Relaxed structures from a DFT study of these cases:
- bis(ethylcyclopentadienyl)ruthenium adsorbed on a full inhibitor layer of dichlorodimethylsilane (bound by SiMe2Cl2 + H* → SiC2H6Cl* + HCl; 2.6 per nm²) on amorphous Si3N4 with 4.3 NH2 and 4.3 NH per nm²
- the reaction N-H* + Ru(EtCp)2 → N-Ru(EtCp)* + EtCpH (Ru(EtCp)2 = bis(ethylcyclopentadienyl)ruthenium) at a full inhibitor layer of dichlorodimethylsilane (bound by SiMe2Cl2 + H* → SiC2H6Cl* + HCl; 2.6 per nm²) on amorphous Si3N4 with 4.3 NH2 and 4.3 NH per nm²
- the reaction N-[C2H6ClSi]* + Ru(EtCp)2 → N-Ru(EtCp)* + [C2H6ClSi]EtCp (Ru(EtCp)2 = bis(ethylcyclopentadienyl)ruthenium) at a full inhibitor layer of dichlorodimethylsilane (bound by SiMe2Cl2 + H* → SiC2H6Cl* + HCl; 2.6 per nm²) on amorphous Si3N4 with 4.3 NH2 and 4.3 NH per nm²
- bis(ethylcyclopentadienyl)ruthenium adsorbed on a full inhibitor layer of dichlorodimethylsilane (bound by SiMe2Cl2 + H* → SiC2H6Cl* + HCl; 2.6 per nm²), less one molecule per cell, on amorphous Si3N4 with 4.3 NH2 and 4.3 NH per nm²
- the reaction N-H* + Ru(EtCp)2 → N-Ru(EtCp)* + EtCpH (Ru(EtCp)2 = bis(ethylcyclopentadienyl)ruthenium) at a full inhibitor layer of dichlorodimethylsilane (bound by SiMe2Cl2 + H* → SiC2H6Cl* + HCl; 2.6 per nm²), less one molecule per cell, on amorphous Si3N4 with 4.3 NH2 and 4.3 NH per nm²
- the reaction N-[C2H6ClSi]* + Ru(EtCp)2 → N-Ru(EtCp)* + [C2H6ClSi]EtCp (Ru(EtCp)2 = bis(ethylcyclopentadienyl)ruthenium) at a full inhibitor layer of dichlorodimethylsilane (bound by SiMe2Cl2 + H* → SiC2H6Cl* + HCl; 2.6 per nm²), less one molecule per cell, on amorphous Si3N4 with 4.3 NH2 and 4.3 NH per nm²

They can include metastable forms and reference structures, such as a clean host or a free molecule. Learned potentials proposed many of the starting structures, and made any amorphous part.

A slab (C20Cl3H61N46RuSi34), relaxed in r2SCAN+rVV10 with the first 39 atoms held:
165
Lattice="10.7284 0 0 0.5929 10.8538 0 0 0 30" pbc="T T F"
H 2.188 4.547 6
H 5.754 2.33 6.18
H 10.494 4.261 6.169
H 3.997 7.335 6.398
H 6.981 8.052 6.417
H 3.483 2.948 6.589
H 6.258 10.457 6.727
H 5.228 4.859 6.786
Si 1.007 4.577 6.898
H 1.956 8.568 7.009
H 10.335 1.802 7.178
N 3.734 6.919 7.282
Si 5.192 1.868 7.478
N 3.711 2.662 7.536
N 8.811 6.255 7.483
H 2.967 10.382 7.474
N 5.474 0.144 7.553
H 8.732 0.884 7.606
H 11.187 8.916 7.608
N 0.959 6.191 7.706
Si 7.428 7.49 7.714
N 8.138 0.096 7.828
Si 4.791 5.75 7.882
Si 2.231 7.385 7.867
N 10.335 8.554 8.019
N 1.193 3.546 8.275
Si 10.277 6.88 8.401
N 3.258 10.443 8.433
Si 10.619 2.415 8.501
N 6.178 6.616 8.522
Si 6.697 0.455 8.707
N 6.376 2.136 8.839
Si 2.889 3.427 8.774
Si 9.291 9.658 8.783
Si 8.696 4.95 8.914
N 7.897 8.588 8.904
N 9.094 3.269 8.985
N 3.942 4.813 9.137
N 2.371 7.853 9.543
Si 2.265 0.798 9.615
N 0.546 1.15 9.562
Si 3.482 9.257 9.63
N 9.783 5.977 9.789
Si 7.492 3.032 9.852
N 7.275 4.747 9.895
N 3.075 2.269 10.008
N 4.979 8.621 9.985
Si 6.629 8.924 10.028
Si 6.422 6.205 10.225
N 7.096 10.533 10.342
N 9.643 10.551 10.294
Si 3.929 5.078 10.824
N 3.425 10.558 10.8
Si 10.524 0.281 10.888
Si 1.988 7.05 11.089
N 5.01 6.272 11.243
N 6.981 7.626 11.153
N 2.306 5.327 11.259
Si 10.022 5.751 11.447
N 7.765 2.483 11.487
N 0.979 9.676 11.547
Si 8.429 10.321 11.482
Si 3.644 2.446 11.639
N 4.647 3.783 11.633
Si 4.741 7.942 11.617
N 0.402 7.038 11.739
N 10.517 4.123 11.807
N 3.047 8.004 12.112
N 4.732 1.253 12.226
N 10.46 1.353 12.278
Si 9.427 2.792 12.298
N 9.007 8.852 12.286
Si 4.357 10.702 12.259
Si 1.438 4.266 12.391
Si 10.663 8.567 12.352
H 5.032 4.037 12.536
N 8.703 6.034 12.516
Si 6.441 1.736 12.552
N 2.221 2.714 12.614
Si 7.942 7.54 12.57
N 5.191 9.266 12.653
Si 2.147 9.374 12.791
N 7.27 0.269 12.87
H 6.056 9.344 13.166
Si 1.245 1.414 13.259
H 8.621 5.366 13.281
N 2.91 10.838 13.294
H 7.766 0.119 13.74
N 0.878 8.753 13.832
N 9.052 3.283 13.908
N 6.26 2.692 13.974
N 1.372 4.988 13.956
H 1.104 5.966 13.963
H 6.937 3.447 14.071
H 4.651 5.774 14.084
N 7.26 7.852 14.133
H 9.891 3.643 14.36
H 4.11 7.424 14.384
H 8.639 2.609 14.541
H 2.216 4.893 14.507
H 7.819 8.6 14.541
N 0.757 1.805 14.844
C 4.641 6.578 14.823
H 3.992 0.297 14.954
H 6.258 10.566 15.102
H 10.705 1.305 15.25
H 3.509 3.411 15.181
Si 6.337 7.084 15.368
C 4.937 0.43 15.483
Si 5.557 2.171 15.462
H 9.669 6.888 15.451
Si 0.535 8.768 15.486
H 1.46 1.975 15.551
H 4.071 6.233 15.691
Cl 9.743 10.234 15.844
C 4.198 3.292 16.025
Cl 7.315 5.342 15.96
H 0.479 6.401 16.14
C 10.482 7.216 16.103
H 2.367 10.273 16.122
H 2.847 8.579 16.229
H 4.573 4.27 16.316
H 1.512 4.111 16.439
C 2.036 9.283 16.442
H 4.767 0.195 16.537
H 5.474 8.894 16.798
Cl 7.057 2.146 16.928
H 3.638 2.87 16.863
H 9.743 3.22 16.862
C 6.264 8.147 16.885
H 10.075 7.334 17.11
H 7.206 8.665 17.077
C 0.941 4.261 17.34
H 1.869 9.293 17.519
C 10.335 3.799 17.553
H 6.042 7.517 17.749
H 2.6 0.866 17.816
H 2.621 6.635 17.984
H 3.466 5.12 18.241
H 0.068 0.215 18.512
C 1.361 5.005 18.49
C 2.656 5.745 18.629
C 2.106 1.133 18.74
C 9.921 4.243 18.843
H 4.419 2.771 18.915
C 0.774 0.768 19.114
Ru 0.931 2.937 19.055
H 8.961 4.053 19.298
C 10.998 4.984 19.42
H 5.037 0.423 19.544
C 2.695 1.885 19.809
C 4.111 2.359 19.88
C 2.973 6.177 20.055
H 3.958 6.642 20.111
C 5.073 1.235 20.273
H 6.101 1.599 20.315
C 0.532 1.288 20.422
H 10.99 5.45 20.394
H 2.244 6.903 20.419
H 4.18 3.177 20.603
H 2.959 5.319 20.73
C 1.712 1.973 20.847
H 10.347 1.182 20.986
H 4.811 0.821 21.248
H 1.85 2.47 21.796

A slab (C20Cl3H61N46RuSi34), relaxed in r2SCAN+rVV10 with the first 39 atoms held:
165
Lattice="10.7284 0 0 0.5929 10.8538 0 0 0 30" pbc="T T F"
H 2.188 4.547 6
H 5.754 2.33 6.18
H 10.494 4.261 6.169
H 3.997 7.335 6.398
H 6.981 8.052 6.418
H 3.483 2.948 6.589
H 6.258 10.457 6.727
H 5.228 4.859 6.786
Si 1.007 4.577 6.898
H 1.956 8.568 7.009
H 10.335 1.802 7.178
N 3.734 6.919 7.282
Si 5.192 1.868 7.478
N 3.711 2.662 7.536
N 8.811 6.255 7.483
H 2.967 10.382 7.474
N 5.474 0.144 7.553
H 8.732 0.884 7.606
H 11.187 8.916 7.608
N 0.959 6.191 7.706
Si 7.428 7.49 7.714
N 8.138 0.096 7.828
Si 4.791 5.75 7.882
Si 2.231 7.385 7.867
N 10.335 8.554 8.019
N 1.193 3.546 8.275
Si 10.277 6.88 8.401
N 3.258 10.443 8.433
Si 10.619 2.415 8.501
N 6.178 6.616 8.522
Si 6.697 0.455 8.707
N 6.376 2.136 8.839
Si 2.889 3.427 8.774
Si 9.291 9.658 8.783
Si 8.696 4.95 8.914
N 7.897 8.588 8.904
N 9.094 3.269 8.985
N 3.942 4.813 9.137
N 2.371 7.853 9.543
Si 2.266 0.796 9.612
N 0.547 1.15 9.561
Si 3.483 9.257 9.63
Si 7.49 3.034 9.849
N 9.789 5.97 9.793
N 7.274 4.748 9.892
N 3.089 2.26 9.991
N 4.98 8.622 9.989
Si 6.631 8.924 10.03
Si 6.423 6.206 10.226
N 7.095 10.534 10.343
N 9.639 10.553 10.292
Si 3.927 5.083 10.825
N 3.422 10.557 10.801
Si 10.521 0.278 10.881
Si 1.985 7.057 11.09
N 5.01 6.275 11.245
N 6.986 7.626 11.153
N 2.305 5.338 11.267
N 7.759 2.486 11.483
Si 10.03 5.746 11.457
N 0.978 9.675 11.541
Si 8.426 10.331 11.486
Si 3.649 2.442 11.619
N 4.644 3.784 11.629
Si 4.739 7.943 11.622
N 0.402 7.043 11.742
N 10.525 4.118 11.831
N 3.047 8.007 12.113
N 4.734 1.251 12.212
N 10.449 1.345 12.272
Si 9.42 2.787 12.29
N 9.007 8.862 12.288
Si 4.357 10.704 12.258
Si 1.466 4.266 12.398
Si 10.662 8.572 12.352
H 4.988 4.039 12.549
N 8.705 6.034 12.518
Si 6.429 1.749 12.551
N 2.214 2.692 12.561
Si 7.948 7.544 12.57
N 5.19 9.268 12.657
Si 2.147 9.377 12.785
N 7.263 0.283 12.874
Si 1.247 1.415 13.221
H 6.055 9.345 13.169
H 8.628 5.372 13.288
N 2.905 10.841 13.294
H 7.761 0.134 13.743
N 0.883 8.766 13.833
N 9.017 3.251 13.903
N 1.621 5.005 13.94
N 6.221 2.729 13.956
H 6.873 3.508 14.033
H 1.417 5.993 14.016
H 4.617 5.906 14.101
N 7.281 7.865 14.136
H 9.864 3.513 14.399
H 8.528 2.593 14.5
H 4.138 7.541 14.531
H 7.833 8.629 14.523
N 0.788 1.905 14.794
H 1.313 4.496 14.758
C 4.661 6.654 14.895
H 3.908 0.433 14.95
H 6.152 10.646 15.075
H 10.734 1.443 15.238
H 3.597 3.749 15.392
H 9.709 6.887 15.432
Si 6.377 7.117 15.397
C 4.859 0.526 15.477
H 1.525 2.044 15.474
Si 5.543 2.243 15.47
Si 0.526 8.81 15.481
H 4.105 6.25 15.744
Cl 9.707 10.244 15.808
Cl 7.357 5.359 15.968
H 0.561 6.449 16.068
C 10.521 7.224 16.082
C 4.288 3.411 16.172
H 2.325 10.351 16.162
H 2.789 8.664 16.417
H 4.684 0.279 16.528
H 10.224 4.357 16.522
C 1.964 9.378 16.502
H 4.754 4.287 16.619
H 5.688 9.01 16.819
Cl 7.123 2.122 16.856
C 6.396 8.186 16.911
H 3.71 2.906 16.952
H 10.135 7.293 17.101
H 7.386 8.607 17.102
C 10.854 3.909 17.277
H 9.964 1.864 17.52
H 1.685 9.453 17.556
C 10.706 2.591 17.817
H 1.584 5.539 17.798
H 6.109 7.587 17.778
C 1.214 4.538 17.961
C 0.971 2.396 18.832
C 1.728 3.61 18.918
H 1.865 0.481 18.987
H 8.544 6.3 19.052
H 7.475 3.851 19.272
Ru 10.367 4.056 19.381
C 1.214 1.129 19.59
H 8.602 1.17 19.556
H 2.553 3.794 19.59
H 0.265 0.593 19.69
C 8.834 5.55 19.773
C 8.263 4.247 19.894
H 7.005 1.645 20.115
C 7.972 1.261 20.443
C 9.862 5.674 20.757
H 7.81 0.265 20.858
H 2.857 1.744 20.874
H 10.482 6.543 20.922
C 1.849 1.333 20.96
C 8.933 3.552 20.953
H 1.925 0.388 21.499
C 8.617 2.183 21.472
C 9.922 4.445 21.481
H 1.255 2.028 21.556
H 9.537 1.731 21.855
H 7.948 2.283 22.336
H 10.597 4.22 22.294

A slab (C20Cl3H61N46RuSi34), relaxed in r2SCAN+rVV10 with the first 39 atoms held:
165
Lattice="10.7284 0 0 0.5929 10.8538 0 0 0 30" pbc="T T F"
H 2.188 4.547 6
H 5.754 2.33 6.18
H 10.494 4.261 6.169
H 3.997 7.335 6.398
H 6.981 8.052 6.418
H 3.483 2.948 6.589
H 6.258 10.457 6.727
H 5.228 4.859 6.786
Si 1.007 4.577 6.898
H 1.956 8.568 7.009
H 10.335 1.802 7.178
N 3.734 6.919 7.282
Si 5.192 1.868 7.478
N 3.711 2.662 7.536
N 8.811 6.255 7.483
H 2.967 10.382 7.474
N 5.474 0.144 7.553
H 8.732 0.884 7.606
H 11.187 8.916 7.608
N 0.959 6.191 7.706
Si 7.428 7.49 7.714
N 8.138 0.096 7.828
Si 4.791 5.75 7.882
Si 2.231 7.385 7.867
N 10.335 8.554 8.019
N 1.193 3.546 8.275
Si 10.277 6.88 8.401
N 3.258 10.443 8.433
Si 10.619 2.415 8.501
N 6.178 6.616 8.522
Si 6.697 0.455 8.707
N 6.376 2.136 8.839
Si 2.889 3.427 8.774
Si 9.291 9.658 8.783
Si 8.696 4.95 8.914
N 7.897 8.588 8.904
N 9.094 3.269 8.985
N 3.942 4.813 9.137
N 2.371 7.853 9.543
Si 2.265 0.797 9.613
N 0.547 1.152 9.564
Si 3.482 9.257 9.631
Si 7.491 3.033 9.847
N 9.788 5.971 9.792
N 7.274 4.747 9.894
N 3.086 2.263 9.995
N 4.979 8.623 9.986
Si 6.63 8.925 10.028
Si 6.423 6.206 10.225
N 7.097 10.534 10.342
N 9.642 10.552 10.292
Si 3.929 5.08 10.826
N 3.419 10.558 10.803
Si 10.523 0.278 10.885
Si 1.987 7.056 11.09
N 5.01 6.274 11.243
N 6.982 7.628 11.153
N 2.308 5.336 11.272
N 7.764 2.479 11.478
Si 10.029 5.746 11.454
N 0.979 9.676 11.548
Si 8.429 10.326 11.484
Si 3.647 2.441 11.625
N 4.644 3.782 11.632
Si 4.741 7.943 11.62
N 0.403 7.04 11.738
N 10.524 4.116 11.823
N 3.049 8.008 12.11
N 4.732 1.25 12.215
N 10.451 1.345 12.279
Si 9.423 2.787 12.286
N 9.01 8.857 12.284
Si 4.355 10.702 12.259
Si 1.463 4.267 12.399
Si 10.664 8.567 12.353
Si 6.434 1.741 12.544
N 8.706 6.037 12.517
N 2.211 2.693 12.571
H 4.994 4.036 12.55
Si 7.946 7.545 12.567
N 5.189 9.268 12.656
Si 2.148 9.373 12.79
N 7.266 0.276 12.871
Si 1.246 1.414 13.234
H 6.058 9.348 13.161
H 8.611 5.369 13.278
N 2.904 10.839 13.3
H 7.764 0.129 13.741
N 0.885 8.751 13.833
N 6.24 2.718 13.95
N 9.02 3.261 13.895
N 1.594 5.003 13.945
H 6.896 3.493 14.024
H 1.376 5.989 14.019
H 4.588 5.906 14.067
N 7.268 7.873 14.127
H 9.842 3.609 14.375
H 8.569 2.6 14.516
H 4.112 7.544 14.497
H 7.828 8.624 14.526
H 1.248 4.493 14.747
N 0.796 1.886 14.826
C 4.635 6.656 14.859
H 3.935 0.411 14.957
H 6.182 10.627 15.065
H 10.75 1.388 15.251
H 3.597 3.671 15.347
H 9.71 6.85 15.397
Si 6.35 7.112 15.369
C 4.892 0.506 15.475
H 1.557 1.934 15.494
Si 5.573 2.224 15.462
Si 0.531 8.77 15.483
H 4.077 6.256 15.708
Cl 9.759 10.253 15.827
Cl 7.327 5.347 15.903
C 4.314 3.402 16.131
C 10.477 7.212 16.085
H 2.425 10.214 16.136
H 0.503 6.427 16.178
H 2.785 8.503 16.397
H 4.73 0.256 16.527
H 4.783 4.314 16.493
C 2.007 9.268 16.489
H 10.137 3.375 16.561
H 5.627 8.975 16.8
Cl 7.146 2.113 16.856
C 6.35 8.164 16.894
H 3.78 2.941 16.965
H 1.903 4.27 17.101
H 10.017 7.328 17.069
H 7.331 8.6 17.099
C 10.431 3.966 17.414
H 1.754 9.363 17.546
C 1.024 4.432 17.706
H 2.724 0.921 17.805
H 6.062 7.554 17.754
H 3.696 5.512 18.173
H 0.065 0.371 18.342
C 9.564 4.422 18.45
H 8.504 4.235 18.509
C 2.922 1.021 18.877
C 0.978 5.18 18.928
H 5.09 10.371 18.899
H 3.633 1.845 18.991
C 0.332 0.929 19.227
C 3.482 5.429 19.24
H 2.015 6.999 19.244
Ru 0.355 3.106 19.3
H 3.48 9.733 19.26
C 10.349 5.163 19.38
C 4.147 10.585 19.407
H 3.573 4.376 19.514
C 1.65 1.363 19.582
C 2.09 5.951 19.566
H 4.247 5.993 19.777
H 9.084 1.204 20.241
C 10.15 1.374 20.232
H 9.986 5.647 20.275
H 4.351 10.668 20.476
H 1.935 5.958 20.648
C 1.541 2.077 20.819
C 0.17 2.087 21.217
H 2.365 2.514 21.364
H 10.499 2.541 22.111

A slab (C6Cl3H43N46Si34), relaxed in r2SCAN+rVV10 with the first 39 atoms held:
132
Lattice="10.7284 0 0 0.5929 10.8538 0 0 0 25" pbc="T T F"
H 2.188 4.547 6
H 5.754 2.33 6.18
H 10.494 4.261 6.169
H 3.997 7.335 6.398
H 6.981 8.052 6.418
H 3.483 2.948 6.589
H 6.258 10.457 6.727
H 5.228 4.859 6.786
Si 1.007 4.577 6.898
H 1.956 8.568 7.009
H 10.335 1.802 7.179
N 3.734 6.919 7.282
Si 5.192 1.868 7.478
N 3.711 2.662 7.536
N 8.811 6.255 7.483
H 2.967 10.382 7.474
N 5.474 0.144 7.553
H 8.732 0.884 7.606
H 11.187 8.916 7.608
N 0.959 6.191 7.706
Si 7.428 7.49 7.714
N 8.138 0.096 7.828
Si 4.791 5.75 7.882
Si 2.231 7.385 7.867
N 10.335 8.554 8.019
N 1.193 3.546 8.275
Si 10.277 6.88 8.401
N 3.258 10.443 8.433
Si 10.619 2.415 8.501
N 6.178 6.616 8.522
Si 6.697 0.455 8.707
N 6.376 2.136 8.839
Si 2.889 3.427 8.774
Si 9.291 9.658 8.783
Si 8.696 4.95 8.914
N 7.897 8.588 8.904
N 9.094 3.269 8.985
N 3.942 4.813 9.137
N 2.371 7.853 9.543
Si 2.265 0.796 9.612
N 0.547 1.151 9.564
Si 3.482 9.257 9.631
Si 7.49 3.033 9.848
N 9.788 5.971 9.792
N 7.274 4.748 9.893
N 3.087 2.261 9.993
N 4.98 8.623 9.987
Si 6.631 8.926 10.029
Si 6.423 6.206 10.226
N 7.097 10.535 10.342
N 9.641 10.552 10.292
Si 3.928 5.081 10.825
N 3.418 10.557 10.803
Si 10.522 0.277 10.884
Si 1.986 7.055 11.089
N 5.01 6.273 11.243
N 6.982 7.628 11.154
N 2.305 5.335 11.266
N 7.76 2.483 11.481
Si 10.029 5.746 11.454
Si 8.428 10.33 11.486
Si 3.646 2.44 11.623
N 4.641 3.782 11.632
Si 4.742 7.942 11.621
N 0.978 9.676 11.551
N 0.402 7.041 11.738
N 10.523 4.117 11.826
N 3.049 8.006 12.11
N 4.731 1.25 12.215
N 10.448 1.346 12.275
Si 9.419 2.788 12.288
N 9.011 8.86 12.285
Si 4.354 10.702 12.26
Si 1.463 4.265 12.393
Si 10.664 8.566 12.355
Si 6.429 1.747 12.55
N 8.705 6.037 12.516
N 2.208 2.689 12.564
H 4.986 4.035 12.552
Si 7.947 7.546 12.569
N 5.189 9.268 12.657
Si 2.149 9.37 12.79
N 7.266 0.282 12.873
Si 1.24 1.413 13.227
H 6.056 9.346 13.168
H 8.617 5.372 13.282
N 2.902 10.84 13.299
H 7.755 0.125 13.746
N 0.889 8.744 13.835
N 9.018 3.251 13.9
N 1.609 4.999 13.938
N 6.226 2.731 13.952
H 6.884 3.504 14.023
H 1.385 5.982 14.022
H 4.628 5.885 14.091
N 7.279 7.872 14.131
H 9.842 3.567 14.399
H 8.542 2.593 14.506
H 4.14 7.521 14.509
H 7.845 8.622 14.526
H 1.285 4.476 14.74
N 0.791 1.891 14.821
H 3.935 0.439 14.947
C 4.667 6.639 14.88
H 6.171 10.637 15.074
H 10.728 1.419 15.241
H 3.608 3.694 15.449
Si 6.38 7.11 15.385
C 4.885 0.522 15.478
H 1.558 1.905 15.483
Si 5.585 2.233 15.478
H 9.856 6.753 15.469
Si 0.558 8.772 15.49
H 4.11 6.241 15.73
Cl 9.711 10.171 15.809
Cl 7.375 5.355 15.93
C 10.604 7.176 16.143
H 2.382 10.32 16.077
C 4.341 3.4 16.208
H 0.68 6.442 16.252
H 2.818 8.646 16.425
H 4.705 0.268 16.527
C 2.006 9.377 16.477
H 4.812 4.299 16.599
Cl 7.188 2.096 16.825
H 5.659 8.978 16.817
C 6.389 8.172 16.903
H 3.821 2.904 17.032
H 10.137 7.306 17.121
H 7.369 8.619 17.084
H 1.739 9.514 17.526
H 6.128 7.566 17.772

A slab (C6Cl3H43N46Si34), relaxed in r2SCAN+rVV10 with the first 39 atoms held:
132
Lattice="10.7284 0 0 0.5929 10.8538 0 0 0 25" pbc="T T F"
H 2.188 4.547 6
H 5.754 2.33 6.18
H 10.494 4.261 6.169
H 3.997 7.335 6.398
H 6.981 8.052 6.418
H 3.483 2.948 6.589
H 6.258 10.457 6.727
H 5.228 4.859 6.786
Si 1.007 4.577 6.898
H 1.956 8.568 7.009
H 10.335 1.802 7.179
N 3.734 6.919 7.282
Si 5.192 1.868 7.478
N 3.711 2.662 7.536
N 8.811 6.255 7.483
H 2.967 10.382 7.474
N 5.474 0.144 7.553
H 8.732 0.884 7.606
H 11.187 8.916 7.608
N 0.959 6.191 7.706
Si 7.428 7.49 7.714
N 8.138 0.096 7.828
Si 4.791 5.75 7.882
Si 2.231 7.385 7.867
N 10.335 8.554 8.019
N 1.193 3.546 8.275
Si 10.277 6.88 8.401
N 3.258 10.443 8.433
Si 10.619 2.415 8.501
N 6.178 6.616 8.522
Si 6.697 0.455 8.707
N 6.376 2.136 8.839
Si 2.889 3.427 8.774
Si 9.291 9.658 8.783
Si 8.696 4.95 8.914
N 7.897 8.588 8.904
N 9.094 3.269 8.985
N 3.942 4.813 9.137
N 2.371 7.853 9.543
Si 2.264 0.796 9.612
N 0.546 1.152 9.564
Si 3.481 9.257 9.632
Si 7.49 3.033 9.849
N 9.788 5.971 9.791
N 7.274 4.748 9.893
N 3.086 2.261 9.993
N 4.98 8.625 9.985
Si 6.629 8.928 10.026
Si 6.421 6.206 10.226
N 7.097 10.535 10.341
N 9.642 10.552 10.291
Si 3.928 5.079 10.826
N 3.413 10.558 10.804
Si 10.523 0.277 10.885
Si 1.991 7.056 11.09
N 5.009 6.272 11.242
N 6.97 7.634 11.16
N 2.306 5.335 11.267
N 7.759 2.482 11.481
Si 10.031 5.746 11.453
Si 8.429 10.329 11.483
Si 3.645 2.439 11.623
N 4.642 3.78 11.632
Si 4.754 7.944 11.622
N 0.978 9.676 11.552
N 0.405 7.04 11.737
N 10.524 4.117 11.825
N 3.055 8.01 12.109
N 4.729 1.247 12.213
N 10.447 1.346 12.276
Si 9.419 2.789 12.289
N 9.012 8.857 12.28
Si 4.349 10.702 12.261
Si 1.464 4.266 12.395
Si 10.665 8.565 12.355
Si 6.427 1.745 12.548
N 8.703 6.035 12.51
N 2.208 2.689 12.564
H 4.983 4.035 12.553
Si 7.948 7.546 12.571
N 5.187 9.27 12.666
Si 2.149 9.369 12.792
N 7.261 0.277 12.871
H 6.082 9.387 13.119
Si 1.239 1.413 13.229
H 8.617 5.372 13.278
N 2.899 10.84 13.301
H 7.754 0.124 13.743
N 0.89 8.742 13.836
N 9.016 3.255 13.898
N 1.612 5.001 13.94
N 6.223 2.726 13.952
H 6.876 3.504 14.021
H 1.395 5.985 14.021
H 4.628 5.899 14.086
N 7.287 7.868 14.133
H 9.839 3.572 14.397
H 8.538 2.602 14.507
H 4.143 7.53 14.529
H 7.844 8.626 14.525
H 1.285 4.482 14.743
N 0.789 1.894 14.82
C 4.671 6.642 14.885
H 3.922 0.436 14.961
H 6.158 10.632 15.071
H 10.727 1.418 15.241
H 3.613 3.704 15.436
Si 6.385 7.112 15.388
C 4.877 0.518 15.483
H 1.553 1.915 15.484
Si 5.578 2.23 15.478
H 9.88 6.729 15.463
Si 0.559 8.767 15.492
H 4.12 6.231 15.733
Cl 9.71 10.163 15.812
Cl 7.377 5.356 15.934
C 10.613 7.167 16.144
H 2.365 10.331 16.091
C 4.337 3.402 16.2
H 0.698 6.447 16.273
H 2.825 8.658 16.417
H 4.71 0.265 16.533
C 2.003 9.378 16.48
H 4.811 4.297 16.598
Cl 7.182 2.092 16.825
H 5.646 8.967 16.826
C 6.393 8.177 16.904
H 3.806 2.909 17.019
H 10.129 7.3 17.114
H 7.366 8.644 17.073
H 1.737 9.5 17.531
H 6.154 7.567 17.778

A slab (C6Cl3H43N46Si34), relaxed in r2SCAN+rVV10 with the first 39 atoms held:
132
Lattice="10.7284 0 0 0.5929 10.8538 0 0 0 25" pbc="T T F"
H 2.188 4.547 6
H 5.754 2.33 6.18
H 10.494 4.261 6.169
H 3.997 7.335 6.398
H 6.981 8.052 6.418
H 3.483 2.948 6.589
H 6.258 10.457 6.727
H 5.228 4.859 6.786
Si 1.007 4.577 6.898
H 1.956 8.568 7.009
H 10.335 1.802 7.179
N 3.734 6.919 7.282
Si 5.192 1.868 7.478
N 3.711 2.662 7.536
N 8.811 6.255 7.483
H 2.967 10.382 7.474
N 5.474 0.144 7.553
H 8.732 0.884 7.606
H 11.187 8.916 7.608
N 0.959 6.191 7.706
Si 7.428 7.49 7.714
N 8.138 0.096 7.828
Si 4.791 5.75 7.882
Si 2.231 7.385 7.867
N 10.335 8.554 8.019
N 1.193 3.546 8.275
Si 10.277 6.88 8.401
N 3.258 10.443 8.433
Si 10.619 2.415 8.501
N 6.178 6.616 8.522
Si 6.697 0.455 8.707
N 6.376 2.136 8.839
Si 2.889 3.427 8.774
Si 9.291 9.658 8.783
Si 8.696 4.95 8.914
N 7.897 8.588 8.904
N 9.094 3.269 8.985
N 3.942 4.813 9.137
N 2.371 7.853 9.543
Si 2.266 0.797 9.614
N 0.547 1.15 9.561
Si 3.482 9.258 9.631
N 9.784 5.976 9.788
Si 7.492 3.031 9.853
N 7.276 4.748 9.897
N 3.083 2.265 9.999
N 4.98 8.623 9.985
Si 6.63 8.927 10.028
Si 6.423 6.206 10.224
N 7.098 10.535 10.343
N 9.644 10.554 10.293
Si 3.933 5.077 10.825
N 3.422 10.559 10.803
Si 10.528 0.278 10.888
Si 1.988 7.052 11.092
N 5.011 6.273 11.243
N 6.978 7.63 11.153
N 2.313 5.329 11.277
Si 10.021 5.751 11.446
N 7.766 2.478 11.486
N 0.976 9.668 11.545
Si 8.431 10.33 11.484
Si 3.651 2.443 11.627
N 4.656 3.778 11.621
Si 4.744 7.944 11.618
N 0.402 7.034 11.742
N 10.511 4.123 11.809
N 3.051 8.003 12.111
N 4.73 1.25 12.227
N 10.47 1.348 12.277
Si 9.431 2.776 12.295
N 9.009 8.857 12.283
Si 4.349 10.703 12.269
Si 1.434 4.254 12.377
Si 10.663 8.564 12.357
H 5.038 4.022 12.529
N 8.705 6.04 12.516
Si 6.434 1.743 12.56
N 2.222 2.713 12.584
Si 7.943 7.548 12.567
N 5.185 9.266 12.66
Si 2.144 9.368 12.788
N 7.271 0.278 12.876
H 6.058 9.352 13.159
Si 1.268 1.422 13.269
H 8.584 5.361 13.262
N 2.894 10.831 13.297
H 7.756 0.113 13.75
N 0.885 8.743 13.834
N 9.05 3.267 13.904
N 6.238 2.731 13.961
H 6.955 3.453 14.045
N 1.344 4.897 13.989
H 0.952 5.831 14.044
H 4.761 5.659 14.079
N 7.263 7.857 14.127
H 9.828 3.754 14.336
H 4.124 7.287 14.341
H 2.236 4.919 14.473
H 7.816 8.609 14.536
H 8.69 2.598 14.574
C 4.694 6.477 14.801
N 0.948 1.834 14.894
H 3.922 0.473 15
H 6.146 10.614 15.029
H 0.933 2.826 15.096
H 0.201 1.362 15.386
Si 6.358 7.071 15.359
C 4.901 0.508 15.482
Si 5.626 2.205 15.493
H 9.858 6.775 15.548
Si 0.582 8.78 15.496
H 3.571 3.522 15.61
H 4.138 6.114 15.668
Cl 9.723 10.161 15.817
Cl 7.411 5.376 15.979
H 2.347 10.4 16.097
C 10.645 7.192 16.182
C 4.405 3.343 16.294
H 0.706 6.441 16.268
H 2.886 8.73 16.315
C 2.04 9.412 16.447
H 4.761 0.235 16.531
H 4.847 4.29 16.595
H 5.46 8.917 16.705
Cl 7.267 2.063 16.794
C 6.233 8.161 16.849
H 7.174 8.673 17.061
H 4.001 2.852 17.182
H 10.218 7.344 17.175
H 1.815 9.469 17.514
H 5.969 7.562 17.722
